Relaxed structures: Zn0.1875Cd0.8125Se/Cd0.5Mg0.5Se0.875Te0.125 on Zn0.125Cd0.875Se(001)

Each layer is strained to the substrate's lattice, and an alloy is one quasirandom cell.

Bulk Cd0.5Mg0.5Se0.875Te0.125, strained in its (001) plane (8 Cd, 8 Mg, 14 Se and 2 Te atoms), relaxed in r2SCAN+rVV10:
32
Lattice="8.5659 0 0 0 8.5659 0 0 0 12.2122" pbc="T T T"
Mg 4.166 4.287 0.648
Mg 4.255 8.552 0.72
Mg 0.13 4.427 0.754
Cd 0.002 8.471 0.819
Te 6.406 4.29 2.231
Se 2.175 4.354 2.277
Se 2.211 8.501 2.303
Se 6.338 8.542 2.254
Cd 2.148 2.145 3.78
Mg 2.162 6.423 3.813
Cd 6.414 2.056 3.885
Cd 6.395 6.492 3.924
Se 0.073 6.447 5.326
Se 0.026 2.131 5.382
Se 4.254 2.165 5.416
Se 4.194 6.365 5.372
Cd 0.017 4.308 6.905
Mg 4.282 4.286 6.87
Cd 4.256 8.525 6.878
Cd 0.016 8.553 6.933
Se 2.221 4.324 8.413
Se 6.361 4.363 8.372
Se 6.399 8.476 8.434
Se 2.159 8.556 8.481
Mg 2.282 2.168 9.807
Cd 6.331 2.154 9.849
Mg 2.164 6.434 9.914
Mg 6.395 6.396 9.974
Te 0.064 2.172 11.413
Se 0.018 6.399 11.351
Se 4.257 6.437 11.428
Se 4.219 2.121 11.47

A superlattice of the two layers (32 Cd, 12 Mg, 45 Se, 3 Te and 4 Zn atoms), relaxed in r2SCAN:
96
Lattice="8.5659 0 0 0 8.5659 0 0 0 36.2665" pbc="T T T"
Cd 0.006 4.288 0.625
Zn 0.029 8.55 0.705
Cd 4.253 0.01 0.797
Cd 4.273 4.279 0.751
Se 6.568 8.56 2.124
Se 1.992 0.001 2.189
Se 2.094 4.278 2.241
Se 6.465 4.284 2.213
Cd 6.514 2.113 3.722
Cd 6.51 6.449 3.729
Cd 2.046 2.127 3.763
Cd 2.049 6.436 3.757
Se 4.29 2.136 5.158
Se 4.287 6.428 5.161
Se 8.549 2.14 5.421
Se 8.553 6.421 5.418
Cd 4.279 0 6.694
Cd 4.28 4.281 6.7
Zn 8.555 4.281 6.718
Zn 8.558 8.562 6.706
Se 2.016 4.283 8.121
Se 6.537 4.284 8.124
Se 2.023 8.564 8.091
Se 6.532 8.564 8.094
Cd 2.059 2.125 9.661
Cd 6.497 2.126 9.657
Cd 2.06 6.441 9.665
Cd 6.495 6.44 9.66
Se 4.281 2.144 11.099
Se 4.281 6.423 11.107
Se 8.557 2.036 11.316
Se 8.556 6.532 11.318
Cd 4.302 0.004 12.652
Zn 8.543 0.002 12.713
Cd 4.285 4.28 12.651
Cd 8.558 4.283 12.735
Se 2.046 0.002 14.067
Se 6.518 0.008 14.135
Se 2.168 4.28 14.225
Se 6.393 4.278 14.245
Cd 2.136 2.079 15.691
Cd 2.143 6.485 15.682
Cd 6.421 6.457 15.737
Cd 6.429 2.112 15.761
Se 4.253 2.092 17.29
Se 0.031 2.151 17.281
Se 0.023 6.413 17.26
Se 4.259 6.479 17.28
Mg 4.151 4.288 18.622
Mg 0.14 4.286 18.675
Mg 4.266 0 18.781
Cd 0.011 8.557 18.831
Se 2.159 4.337 20.237
Te 6.418 4.272 20.173
Se 6.358 0.003 20.271
Se 2.207 8.525 20.316
Cd 2.164 2.167 21.79
Mg 2.148 6.413 21.771
Cd 6.412 2.09 21.891
Cd 6.42 6.468 21.872
Se 0.082 6.437 23.301
Se 4.199 6.367 23.309
Se 0.032 2.134 23.376
Se 4.26 2.183 23.424
Mg 4.275 4.321 24.838
Cd 4.262 8.514 24.842
Cd 0.022 4.309 24.892
Cd 0.023 8.545 24.908
Se 6.353 4.371 26.333
Se 2.231 4.315 26.385
Se 6.401 8.488 26.405
Se 2.17 8.533 26.452
Mg 2.289 2.151 27.755
Cd 6.323 2.169 27.824
Mg 2.172 6.412 27.88
Mg 6.4 6.402 27.913
Se 0.019 6.382 29.284
Se 4.208 2.134 29.437
Te 0.074 2.189 29.359
Se 4.267 6.425 29.374
Mg 4.152 4.301 30.831
Mg 0.138 4.436 30.919
Cd 0.012 8.465 30.941
Mg 4.259 8.542 30.86
Te 6.416 4.299 32.402
Se 2.216 8.48 32.418
Se 6.346 8.532 32.357
Se 2.162 4.369 32.463
Cd 2.127 2.114 33.903
Cd 6.444 2.026 34.006
Mg 2.149 6.454 33.983
Cd 6.409 6.52 34.073
Se 0.032 1.995 35.536
Se 4.257 2.127 35.486
Se 4.199 6.445 35.506
Se 0.07 6.563 35.508
